Relaxed structures from a DFT study of Hg on Si's site in SiGe (F-43m)

They can include metastable forms and reference structures, such as a clean host or a free molecule. Learned potentials proposed many of the starting structures, and made any amorphous part.

A periodic cell (Ge128HgSi127, net moment 2 μB), relaxed in r2SCAN:
256
Lattice="-11.0935 11.0935 11.0935 11.0935 -11.0935 11.0935 11.0935 11.0935 -11.0935" pbc="T T T"
Si 9.707 9.708 -9.707
Ge 8.321 8.324 -8.319
Si 9.707 6.939 -6.93
Si 6.934 9.709 -6.935
Si 6.932 15.252 -6.934
Ge 8.328 11.094 -5.555
Ge 8.323 5.547 -5.546
Ge 13.87 5.6 -5.493
Ge 11.094 8.326 -5.541
Ge 5.546 13.866 -5.546
Si 9.707 4.163 -4.154
Si 15.257 4.168 -4.152
Si 6.934 6.932 -4.161
Si 9.706 9.71 -4.159
Si 6.945 12.479 -4.174
Si 4.157 15.251 -4.158
Si 12.479 6.969 -4.124
Ge 8.321 2.774 -2.77
Ge 13.869 2.777 -2.77
Ge 5.55 5.539 -2.777
Ge 11.094 5.552 -2.768
Ge 8.322 8.319 -2.774
Ge 5.563 11.09 -2.795
Ge 2.774 13.855 -2.771
Ge 8.312 13.866 -2.769
Ge 5.542 16.637 -2.77
Si 4.156 1.388 -1.383
Si 9.707 1.386 -1.385
Si 15.253 1.387 -1.386
Si 1.387 4.158 -1.388
Si 6.935 4.158 -1.385
Si 12.481 4.162 -1.385
Si 4.163 6.925 -1.395
Si 9.706 6.934 -1.383
Si 6.933 9.703 -1.39
Si 4.168 12.452 -1.404
Si 9.702 12.48 -1.385
Si 6.916 15.244 -1.377
Si 4.157 18.026 -1.383
Ge 2.808 10.971 -0.12
Ge 2.772 -0.001 0.001
Ge 8.32 0.001 0.001
Ge 13.865 0.001 0
Ge 19.413 0.001 0.001
Ge 0.003 2.774 0.002
Ge 5.546 2.773 0.001
Ge 11.097 2.771 0
Ge 16.64 2.773 0.001
Ge 2.775 5.544 -0.003
Ge 8.329 5.538 0
Ge 13.866 5.549 0.002
Ge 5.564 8.297 -0.003
Ge 11.091 8.323 0.004
Ge 8.314 11.094 0
Ge 5.519 13.856 0.012
Ge 2.774 16.639 0.012
Ge 0.001 19.417 0
Si 4.16 -1.386 1.387
Si 9.712 -1.381 1.386
Si 15.249 -1.383 1.389
Si 1.388 1.387 1.387
Si 6.933 1.387 1.387
Si 12.481 1.387 1.387
Si 18.026 1.387 1.387
Si -1.386 4.159 1.388
Si 4.16 4.159 1.387
Si 9.712 4.155 1.388
Si 15.249 4.157 1.386
Si 1.387 6.929 1.384
Si 6.946 6.918 1.386
Si 12.479 6.936 1.387
Si 4.169 9.688 1.359
Si 9.702 9.708 1.387
Hg 1.468 12.479 1.386
Si 6.926 12.48 1.387
Si -1.398 15.277 1.397
Si 4.168 15.272 1.415
Si 1.387 18.032 1.39
Ge 2.775 -2.771 2.777
Ge 8.328 -2.764 2.774
Ge 0.003 0 2.772
Ge 5.546 0.001 2.773
Ge 11.097 0.002 2.774
Ge 16.639 0.001 2.773
Ge -2.773 2.773 2.773
Ge 2.772 2.774 2.773
Ge 8.32 2.773 2.773
Ge 13.865 2.773 2.775
Ge 0.001 5.544 2.774
Ge 5.546 5.547 2.773
Ge 11.092 5.549 2.773
Ge 16.633 5.539 2.775
Ge 2.774 8.322 2.762
Ge 8.312 8.324 2.773
Ge 5.519 11.105 2.762
Ge 11.089 11.095 2.772
Ge -2.773 13.867 2.774
Ge 8.314 13.867 2.774
Ge 0.008 16.648 2.785
Ge -0.098 11.004 2.864
Ge 2.807 13.988 2.894
Si 4.163 -4.152 4.169
Si 1.387 -1.385 4.162
Si 6.935 -1.384 4.159
Si 12.48 -1.388 4.159
Si -1.382 1.388 4.155
Si 4.156 1.385 4.157
Si 9.707 1.388 4.159
Si 15.253 1.387 4.16
Si 1.386 4.159 4.163
Si 6.932 4.159 4.159
Si 12.479 4.163 4.159
Si -1.385 6.93 4.161
Si 4.157 6.935 4.157
Si 9.703 6.938 4.158
Si -4.156 9.708 4.159
Si 1.393 9.691 4.176
Si 6.916 9.716 4.151
Si -1.398 12.49 4.183
Si 4.167 12.509 4.178
Si 9.702 12.48 4.159
Si -4.159 15.254 4.161
Si 1.402 15.321 4.227
Ge 8.322 -5.546 5.548
Ge 11.094 -2.779 5.542
Ge 16.643 -2.777 5.54
Ge 2.773 0.002 5.549
Ge 8.321 0 5.544
Ge 13.869 -0.004 5.545
Ge -0.002 2.773 5.55
Ge 5.54 2.774 5.54
Ge 11.095 2.774 5.544
Ge -2.775 5.544 5.549
Ge 2.774 5.546 5.547
Ge 8.318 5.549 5.544
Ge 13.868 5.547 5.546
Ge -5.546 8.32 5.548
Ge 5.542 8.323 5.544
Ge 11.09 8.328 5.539
Ge 2.774 11.105 5.546
Ge 8.312 11.094 5.543
Ge -5.546 13.865 5.546
Ge 5.55 -2.766 5.551
Ge -0.001 8.303 5.564
Ge -2.788 11.094 5.567
Ge 0.008 13.878 5.555
Ge 5.563 13.871 5.569
Si 6.934 -4.159 6.935
Si 12.479 -4.196 6.898
Si 4.16 -1.382 6.938
Si 9.707 -1.389 6.929
Si 15.256 -1.395 6.926
Si 1.385 1.387 6.936
Si 6.923 1.383 6.921
Si 12.48 1.384 6.929
Si -1.39 4.157 6.938
Si 4.161 4.159 6.934
Si 9.709 4.16 6.931
Si -4.161 6.932 6.935
Si 1.39 6.921 6.946
Si 6.932 6.935 6.932
Si 12.483 6.946 6.921
Si -6.933 9.708 6.933
Si -1.385 9.707 6.937
Si 4.157 9.71 6.932
Si 9.703 9.709 6.929
Si -4.171 12.484 6.947
Si 1.387 12.483 6.939
Si 6.945 12.481 6.948
Ge 8.328 -8.32 8.329
Ge 11.094 -5.552 8.315
Ge 5.55 -5.543 8.328
Ge 8.323 -2.773 8.32
Ge 13.869 -2.827 8.267
Ge 2.774 -2.749 8.344
Ge -0.002 0.003 8.324
Ge 5.547 0.002 8.321
Ge 11.102 -0.011 8.313
Ge 2.773 2.773 8.322
Ge 8.306 2.773 8.301
Ge -0.003 5.539 8.328
Ge 5.547 5.547 8.32
Ge 11.093 5.564 8.304
Ge -8.319 8.321 8.32
Ge -2.775 8.318 8.323
Ge 2.774 8.32 8.321
Ge 8.318 8.323 8.318
Ge -5.554 11.093 8.328
Ge 0.001 11.094 8.323
Ge 5.546 11.094 8.321
Si 12.495 -1.454 9.64
Si 9.712 -9.708 9.712
Si 6.935 -6.935 9.71
Si 4.16 -4.156 9.711
Si 9.707 -4.165 9.705
Si 1.384 -1.372 9.721
Si 6.935 -1.387 9.707
Si 4.161 1.388 9.708
Si 9.696 1.378 9.685
Si 1.387 4.155 9.712
Si 6.938 4.159 9.708
Si 12.487 4.176 9.692
Si -1.39 6.929 9.71
Si 4.16 6.933 9.709
Si 9.709 6.937 9.707
Si -4.161 9.708 9.708
Si 1.386 9.704 9.709
Si 6.932 9.708 9.708
Ge 10.995 2.864 11.005
Ge 8.321 -5.55 11.094
Ge 5.548 -2.772 11.096
Ge 11.102 -2.781 11.083
Ge 2.774 0.007 11.1
Ge 8.32 0 11.094
Ge -0.005 2.772 11.096
Ge 5.548 2.774 11.093
Ge -2.782 5.543 11.095
Ge 2.773 5.546 11.094
Ge 8.305 5.567 11.094
Ge -5.547 8.32 11.095
Ge -0.002 8.318 11.095
Ge 5.54 8.328 11.093
Si 6.923 -4.173 12.477
Si 4.161 -1.386 12.482
Si 9.695 -1.409 12.472
Si 1.385 1.387 12.48
Si 6.935 1.387 12.481
Si -1.392 4.159 12.48
Si 4.161 4.159 12.479
Si -4.148 6.948 12.481
Si 1.385 6.931 12.48
Si 6.923 6.947 12.484
Ge 2.773 -2.772 13.867
Ge 8.306 -2.793 13.867
Ge 5.548 0 13.868
Ge 2.774 2.767 13.861
Ge -0.002 5.544 13.864
Ge 5.547 5.546 13.865
Ge -5.53 5.57 13.871
Ge 2.773 8.318 13.866
Si 1.387 -1.382 15.249
Si 1.384 4.146 15.24
Si 4.16 6.929 15.25
Si 4.161 -4.16 15.253
Si 4.161 1.386 15.253
Si -4.161 4.163 15.257
Si -1.387 6.933 15.251
Ge 2.773 0 16.639
Ge -0.002 2.77 16.637
Ge 2.774 5.523 16.617
Si 1.385 1.386 18.025
Si -1.387 4.157 18.027
Si 4.16 4.156 18.023
Ge -0.002 0.001 19.411
Ge 2.772 2.772 19.412
Si 1.386 -1.385 20.798

A periodic cell (Ge128HgSi127), relaxed in r2SCAN:
256
Lattice="-11.0935 11.0935 11.0935 11.0935 -11.0935 11.0935 11.0935 11.0935 -11.0935" pbc="T T T"
Si 6.943 9.7 -6.942
Si 12.48 9.696 -6.939
Ge 11.096 8.303 -5.556
Ge 8.348 11.089 -5.576
Ge 5.556 13.869 -5.557
Ge 13.867 5.54 -5.534
Si 4.152 4.166 -4.154
Si 9.701 4.158 -4.15
Si 6.934 6.933 -4.162
Si 12.479 6.93 -4.153
Si 9.714 9.699 -4.172
Si 6.976 12.483 -4.203
Si 15.262 4.158 -4.149
Ge 2.768 2.778 -2.766
Ge 8.309 2.775 -2.764
Ge 13.87 2.773 -2.766
Ge 11.092 5.544 -2.769
Ge 5.543 5.555 -2.771
Ge 8.329 8.316 -2.78
Ge 5.609 11.091 -2.836
Ge 5.546 16.633 -2.773
Ge 2.768 19.397 -2.764
Si 4.243 12.48 -1.469
Si 4.141 1.388 -1.369
Si 9.698 1.386 -1.381
Si 15.259 1.388 -1.381
Si 1.386 4.171 -1.381
Si 6.926 4.166 -1.38
Si 12.479 4.158 -1.383
Si 9.709 6.933 -1.385
Si 15.25 6.934 -1.385
Si 4.158 6.95 -1.385
Si 1.4 9.737 -1.396
Si 6.946 9.709 -1.397
Si 4.149 17.999 -1.376
Si 1.385 20.79 -1.381
Ge 2.902 11.102 -0.126
Ge 2.764 -0.006 0.009
Ge 8.311 -0.003 0.003
Ge 13.867 0.002 0.001
Ge 19.42 -0.004 0.004
Ge 0.007 2.78 0.008
Ge 5.538 2.778 0.004
Ge 11.09 2.772 0.001
Ge 16.647 2.777 0.003
Ge 8.321 5.547 0
Ge 13.865 5.546 0.001
Ge 2.771 5.563 0.001
Ge 5.561 8.327 -0.002
Ge 11.094 8.32 0
Ge 0.01 8.364 0.012
Ge 8.328 11.094 -0.005
Ge 5.563 13.862 -0.008
Ge 2.761 16.597 0.013
Ge 0 19.398 0.002
Si 9.705 -1.385 1.386
Si 15.252 -1.385 1.388
Si 1.385 1.387 1.387
Si 6.925 1.387 1.387
Si 12.479 1.387 1.387
Si 18.033 1.387 1.387
Si -1.383 4.171 1.387
Si 4.154 4.171 1.386
Si 9.705 4.159 1.388
Si 15.252 4.159 1.385
Si 6.94 6.936 1.387
Si 12.479 6.933 1.387
Si 1.385 6.956 1.386
Si -1.402 9.734 1.401
Si 4.172 9.736 1.372
Si 9.71 9.708 1.386
Hg 1.38 12.479 1.388
Si 6.946 12.48 1.386
Si 4.172 15.225 1.401
Si 1.386 18.005 1.387
Si -1.383 20.79 1.386
Ge 8.321 -2.773 2.773
Ge 13.865 -2.772 2.772
Ge 0.007 -0.006 2.765
Ge 5.538 -0.004 2.769
Ge 11.091 0.002 2.772
Ge 16.647 -0.003 2.77
Ge -2.767 2.778 2.769
Ge 2.764 2.78 2.765
Ge 8.311 2.776 2.77
Ge 13.867 2.772 2.772
Ge 11.093 5.546 2.772
Ge 16.636 5.546 2.772
Ge 0 5.563 2.771
Ge 5.537 5.563 2.77
Ge 8.325 8.322 2.774
Ge 13.863 8.32 2.773
Ge 2.761 8.364 2.761
Ge 5.563 11.099 2.781
Ge 0.011 16.596 2.761
Ge -2.766 19.397 2.769
Ge 2.771 19.398 2.772
Ge -0.134 11.097 2.902
Ge 2.902 13.859 2.899
Si -1.37 1.388 4.142
Si 4.141 1.386 4.142
Si 4.149 6.962 4.15
Si -1.378 17.999 4.149
Si 9.708 -4.159 4.158
Si 15.25 -4.16 4.158
Si 6.926 -1.392 4.154
Si 12.479 -1.384 4.157
Si 9.699 1.388 4.155
Si 15.259 1.386 4.155
Si -4.155 4.166 4.153
Si 1.385 4.171 4.155
Si 6.921 4.167 4.152
Si 12.479 4.158 4.157
Si 9.708 6.934 4.158
Si 15.249 6.933 4.158
Si -1.387 6.95 4.158
Si 1.372 9.736 4.17
Si 6.944 9.708 4.165
Si -1.473 12.48 4.242
Si 4.244 12.48 4.242
Si 1.4 15.223 4.169
Si 4.158 18.01 4.158
Ge 13.865 -5.546 5.545
Ge 5.543 -2.781 5.544
Ge 11.092 -2.77 5.542
Ge 16.645 -2.777 5.537
Ge 2.768 -0.004 5.539
Ge 8.309 -0.001 5.537
Ge 13.87 0.001 5.539
Ge 0.003 2.778 5.539
Ge 5.517 2.778 5.518
Ge 11.088 2.772 5.539
Ge 13.866 5.544 5.542
Ge -2.772 5.555 5.544
Ge 2.769 5.564 5.538
Ge 8.314 5.55 5.538
Ge 5.546 8.327 5.547
Ge 11.094 8.32 5.546
Ge -2.775 16.633 5.546
Ge 8.329 -5.542 5.553
Ge -0.003 8.329 5.559
Ge -2.839 11.091 5.609
Ge 2.781 11.1 5.561
Ge 8.33 11.092 5.557
Ge -5.559 13.869 5.557
Ge -0.01 13.861 5.561
Ge 5.609 13.87 5.609
Si 9.714 -6.925 6.945
Si 6.934 -4.159 6.935
Si 12.479 -4.157 6.927
Si 4.152 -1.392 6.927
Si 9.701 -1.385 6.924
Si 15.263 -1.384 6.921
Si 1.386 1.387 6.926
Si 6.889 1.384 6.891
Si 12.479 1.387 6.922
Si -1.381 4.166 6.927
Si 4.151 4.168 6.922
Si 9.696 4.158 6.922
Si 15.257 4.159 6.923
Si -4.163 6.933 6.935
Si 1.385 6.938 6.939
Si 6.931 6.934 6.932
Si 12.479 6.93 6.928
Si -6.943 9.7 6.945
Si -1.398 9.71 6.945
Si 4.163 9.709 6.943
Si 9.712 9.701 6.94
Si 1.385 12.481 6.944
Si -4.205 12.483 6.977
Si 6.975 12.478 6.976
Ge 8.348 -8.315 8.349
Ge 5.551 -5.543 8.329
Ge 11.096 -5.53 8.329
Ge 2.771 -2.773 8.322
Ge 8.319 -2.766 8.321
Ge 13.867 -2.765 8.307
Ge 0.003 -0.003 8.312
Ge 5.535 -0.001 8.311
Ge 11.084 0.007 8.306
Ge -2.764 2.775 8.31
Ge 2.769 2.777 8.312
Ge 8.256 2.776 8.258
Ge 13.875 2.767 8.305
Ge 0 5.548 8.321
Ge 11.09 5.539 8.308
Ge 5.536 5.551 8.315
Ge -2.78 8.317 8.329
Ge 2.772 8.323 8.325
Ge 8.321 8.313 8.323
Ge -5.577 11.089 8.349
Ge -0.006 11.095 8.327
Ge 5.555 11.092 8.33
Si 9.622 1.387 9.625
Si 9.723 -9.708 9.725
Si 6.943 -6.926 9.715
Si 9.716 -4.132 9.717
Si 1.384 -1.386 9.706
Si 6.921 -1.385 9.703
Si -1.381 1.386 9.699
Si 4.152 1.388 9.7
Si 12.466 4.13 9.696
Si -4.149 4.159 9.702
Si 1.386 4.16 9.706
Si 6.919 4.158 9.697
Si -1.385 6.934 9.709
Si 4.156 6.934 9.709
Si 9.707 6.918 9.709
Si -4.172 9.7 9.715
Si 1.385 9.709 9.71
Si 6.938 9.702 9.713
Ge 10.962 2.769 10.966
Ge 8.327 -5.53 11.097
Ge 5.54 -2.771 11.093
Ge 2.771 0.001 11.092
Ge 8.302 0.006 11.087
Ge 0 2.772 11.091
Ge 5.536 2.773 11.089
Ge -2.768 5.545 11.093
Ge 2.77 5.547 11.094
Ge 8.304 5.541 11.092
Ge -5.556 8.304 11.097
Ge -0.001 8.321 11.095
Ge 5.543 8.321 11.094
Si 6.924 -4.158 12.48
Si 4.154 -1.385 12.481
Si 1.385 1.387 12.48
Si 6.918 1.387 12.48
Si 9.692 4.132 12.466
Si -1.383 4.159 12.48
Si 4.154 4.159 12.48
Si -4.153 6.931 12.48
Si 1.385 6.934 12.48
Si 6.924 6.932 12.481
Si -6.939 9.697 12.481
Ge 8.303 -2.767 13.868
Ge 0 0.001 13.869
Ge 5.536 0.001 13.872
Ge -2.765 2.773 13.871
Ge 2.771 2.772 13.869
Ge 8.302 2.767 13.874
Ge -5.533 5.54 13.868
Ge 0.001 5.547 13.866
Ge 5.539 5.545 13.867
Si 1.386 -1.386 15.255
Si 6.919 -1.385 15.263
Si -1.382 1.388 15.261
Si 4.152 1.386 15.261
Si -4.148 4.159 15.263
Si 1.384 4.16 15.254
Si 6.921 4.159 15.258
Ge 5.536 -2.777 16.646
Ge 2.768 -0.003 16.648
Ge 0.002 2.777 16.648
Si 1.385 1.387 18.035
Ge 0.003 -0.004 19.421

A periodic cell (Ge128HgSi127), relaxed in HSE06:
256
Lattice="-11.1025 11.1025 11.1025 11.1025 -11.1025 11.1025 11.1025 11.1025 -11.1025" pbc="T T T"
Si 6.951 9.706 -6.947
Si 12.491 9.703 -6.944
Ge 11.106 8.309 -5.56
Ge 8.357 11.097 -5.581
Ge 5.562 13.88 -5.563
Ge 13.88 5.54 -5.539
Si 4.156 4.17 -4.156
Si 9.709 4.163 -4.15
Si 6.94 6.939 -4.165
Si 12.49 6.934 -4.157
Si 9.723 9.706 -4.175
Si 6.984 12.494 -4.209
Si 15.276 4.16 -4.15
Ge 2.771 2.78 -2.767
Ge 8.316 2.777 -2.764
Ge 13.883 2.775 -2.765
Ge 11.102 5.549 -2.769
Ge 5.548 5.56 -2.772
Ge 8.336 8.323 -2.781
Ge 13.877 8.325 -2.774
Ge 5.618 11.099 -2.842
Ge 5.552 16.647 -2.776
Ge 2.771 19.411 -2.766
Si 4.256 12.498 -1.48
Si 4.144 1.389 -1.369
Si 9.706 1.387 -1.381
Si 15.274 1.388 -1.381
Si 1.388 4.175 -1.382
Si 6.932 4.17 -1.38
Si 12.49 4.162 -1.383
Si 9.717 6.939 -1.385
Si 15.263 6.939 -1.385
Si 4.161 6.958 -1.386
Si 1.4 9.749 -1.399
Si 6.952 9.718 -1.398
Si 4.152 18.011 -1.377
Si 1.387 20.805 -1.382
Ge 2.914 11.119 -0.138
Ge 2.767 -0.007 0.009
Ge 8.318 -0.004 0.004
Ge 13.88 0.001 0.002
Ge 19.437 -0.005 0.005
Ge 0.008 2.783 0.009
Ge 5.543 2.78 0.005
Ge 11.1 2.774 0.002
Ge 16.662 2.779 0.004
Ge 2.774 5.569 0.002
Ge 8.327 5.553 0.001
Ge 13.877 5.55 0.002
Ge 5.563 8.338 -0.002
Ge 11.104 8.328 0.001
Ge 0.012 8.374 0.013
Ge 8.336 11.104 -0.005
Ge 5.571 13.873 -0.009
Ge 2.763 16.606 0.013
Ge 0.001 19.411 0.002
Si 9.713 -1.388 1.387
Si 15.267 -1.388 1.389
Si 1.387 1.388 1.388
Si 6.93 1.388 1.388
Si 12.49 1.388 1.388
Si 18.05 1.388 1.388
Si -1.383 4.175 1.389
Si 4.158 4.175 1.388
Si 9.713 4.163 1.389
Si 15.267 4.163 1.387
Si 6.945 6.944 1.388
Si 12.49 6.939 1.388
Si 1.387 6.963 1.388
Si -1.399 9.749 1.402
Si 4.174 9.749 1.375
Si 9.719 9.717 1.388
Hg 1.387 12.49 1.388
Si 6.953 12.49 1.388
Si 4.174 15.232 1.401
Si 1.387 18.017 1.388
Si -1.383 20.805 1.388
Ge 13.877 -2.775 2.774
Ge 0.008 -0.007 2.767
Ge 5.543 -0.005 2.771
Ge 11.1 0.001 2.774
Ge 16.662 -0.004 2.772
Ge -2.768 2.781 2.771
Ge 2.767 2.783 2.767
Ge 8.318 2.779 2.772
Ge 13.88 2.774 2.774
Ge 0.001 5.569 2.774
Ge 5.541 5.569 2.772
Ge 11.103 5.55 2.774
Ge 8.333 8.329 2.776
Ge 2.762 8.374 2.763
Ge 5.571 11.108 2.785
Ge 0.012 16.606 2.763
Ge -2.767 19.411 2.772
Ge 2.774 19.411 2.774
Ge -0.138 11.119 2.914
Ge 2.914 13.861 2.914
Si -1.369 1.389 4.145
Si 4.144 1.386 4.145
Si 15.263 -4.163 4.161
Si 6.932 -1.394 4.157
Si 12.49 -1.386 4.159
Si 9.706 1.388 4.157
Si 15.274 1.387 4.157
Si -4.157 4.17 4.157
Si 1.387 4.175 4.158
Si 6.927 4.172 4.155
Si 12.49 4.162 4.159
Si 9.717 6.939 4.161
Si 15.263 6.939 4.161
Si -1.386 6.958 4.162
Si 4.152 6.97 4.153
Si 1.374 9.749 4.175
Si 6.952 9.715 4.169
Si 1.401 15.231 4.175
Si -1.377 18.011 4.153
Si 4.161 18.023 4.162
Si -1.481 12.497 4.257
Si 4.256 12.483 4.257
Ge 5.548 -2.785 5.548
Ge 11.102 -2.774 5.545
Ge 16.659 -2.779 5.542
Ge 2.771 -0.005 5.543
Ge 8.316 -0.002 5.54
Ge 13.883 0.001 5.542
Ge 0.004 2.781 5.543
Ge 5.52 2.781 5.521
Ge 11.097 2.775 5.542
Ge 13.878 5.549 5.545
Ge -2.773 5.56 5.548
Ge 2.771 5.569 5.542
Ge 8.321 5.555 5.542
Ge 8.336 -5.548 5.557
Ge 13.877 -5.55 5.551
Ge -0.002 8.337 5.564
Ge 5.552 8.334 5.552
Ge 11.103 8.325 5.55
Ge -2.843 11.099 5.619
Ge 2.784 11.108 5.572
Ge 8.338 11.101 5.562
Ge -5.563 13.88 5.562
Ge -0.009 13.872 5.571
Ge 5.618 13.882 5.619
Ge -2.777 16.647 5.552
Si 6.94 -4.163 6.941
Si 12.49 -4.158 6.933
Si 4.156 -1.394 6.932
Si 9.709 -1.388 6.926
Si 15.276 -1.385 6.926
Si 1.387 1.388 6.931
Si 6.893 1.384 6.894
Si 12.49 1.388 6.924
Si -1.381 4.17 6.932
Si 4.154 4.172 6.927
Si 9.704 4.16 6.926
Si 15.271 4.164 6.926
Si -4.165 6.939 6.941
Si 1.388 6.944 6.946
Si 6.937 6.939 6.938
Si 12.49 6.934 6.933
Si 9.722 9.708 6.946
Si 9.723 -6.931 6.951
Si -6.948 9.706 6.951
Si -1.399 9.718 6.953
Si 4.168 9.715 6.952
Si -4.21 12.494 6.985
Si 1.387 12.49 6.954
Si 6.984 12.486 6.985
Ge 5.557 -5.548 8.337
Ge 11.106 -5.533 8.337
Ge 8.326 -2.769 8.327
Ge 13.88 -2.765 8.315
Ge 0.003 -0.004 8.318
Ge 5.539 -0.002 8.316
Ge 11.093 0.006 8.307
Ge -2.764 2.777 8.316
Ge 2.772 2.779 8.318
Ge 8.26 2.779 8.26
Ge 13.887 2.77 8.307
Ge 11.1 5.541 8.314
Ge 0.001 5.553 8.328
Ge 5.542 5.555 8.322
Ge -2.782 8.323 8.337
Ge 2.776 8.329 8.334
Ge 8.33 8.318 8.33
Ge -0.005 11.104 8.337
Ge 5.562 11.101 8.339
Ge 8.357 -8.321 8.358
Ge -5.582 11.097 8.358
Si 9.622 1.38 9.622
Si 9.733 -9.716 9.734
Si 6.951 -6.931 9.724
Si 9.725 -4.133 9.726
Si 1.387 -1.388 9.713
Si 6.926 -1.388 9.71
Si -1.381 1.387 9.707
Si 4.156 1.388 9.707
Si 12.477 4.129 9.703
Si -4.151 4.164 9.71
Si 1.388 4.163 9.714
Si 6.925 4.16 9.705
Si -1.386 6.939 9.718
Si 4.161 6.939 9.718
Si 9.716 6.92 9.717
Si -4.176 9.706 9.724
Si 1.387 9.717 9.72
Si 6.946 9.708 9.722
Ge 10.964 2.759 10.964
Ge 8.336 -5.533 11.107
Ge 5.544 -2.774 11.103
Ge 2.773 0.001 11.1
Ge 8.307 0.006 11.094
Ge 0.001 2.774 11.1
Ge 5.541 2.775 11.098
Ge -2.769 5.549 11.103
Ge 8.314 5.54 11.101
Ge 2.773 5.55 11.103
Ge -5.561 8.309 11.107
Ge 0 8.328 11.105
Ge 5.55 8.325 11.104
Si 6.933 -4.158 12.491
Si 4.158 -1.386 12.491
Si 1.387 1.388 12.491
Si 6.924 1.388 12.491
Si 9.703 4.129 12.477
Si -1.383 4.162 12.491
Si 4.158 4.161 12.49
Si -4.158 6.934 12.491
Si 1.387 6.939 12.491
Si 6.933 6.934 12.491
Si -6.945 9.703 12.491
Ge 5.55 -5.55 13.877
Ge 2.773 -2.775 13.878
Ge 8.314 -2.765 13.88
Ge 0.001 0.001 13.881
Ge 5.541 0.001 13.883
Ge -2.766 2.775 13.883
Ge 2.773 2.774 13.881
Ge 8.307 2.77 13.887
Ge -5.539 5.541 13.88
Ge 5.544 5.549 13.879
Ge 0.002 5.55 13.878
Ge -2.775 8.325 13.877
Si 1.388 -1.387 15.268
Si 6.925 -1.385 15.277
Si -1.381 1.388 15.274
Si 4.156 1.387 15.274
Si -4.15 4.16 15.277
Si 1.387 4.163 15.268
Si 6.926 4.163 15.272
Si -1.386 6.939 15.264
Ge 5.542 -2.779 16.66
Ge 2.772 -0.004 16.663
Ge 0.003 2.779 16.663
Si 1.387 1.388 18.05
Ge 0.004 -0.005 19.438
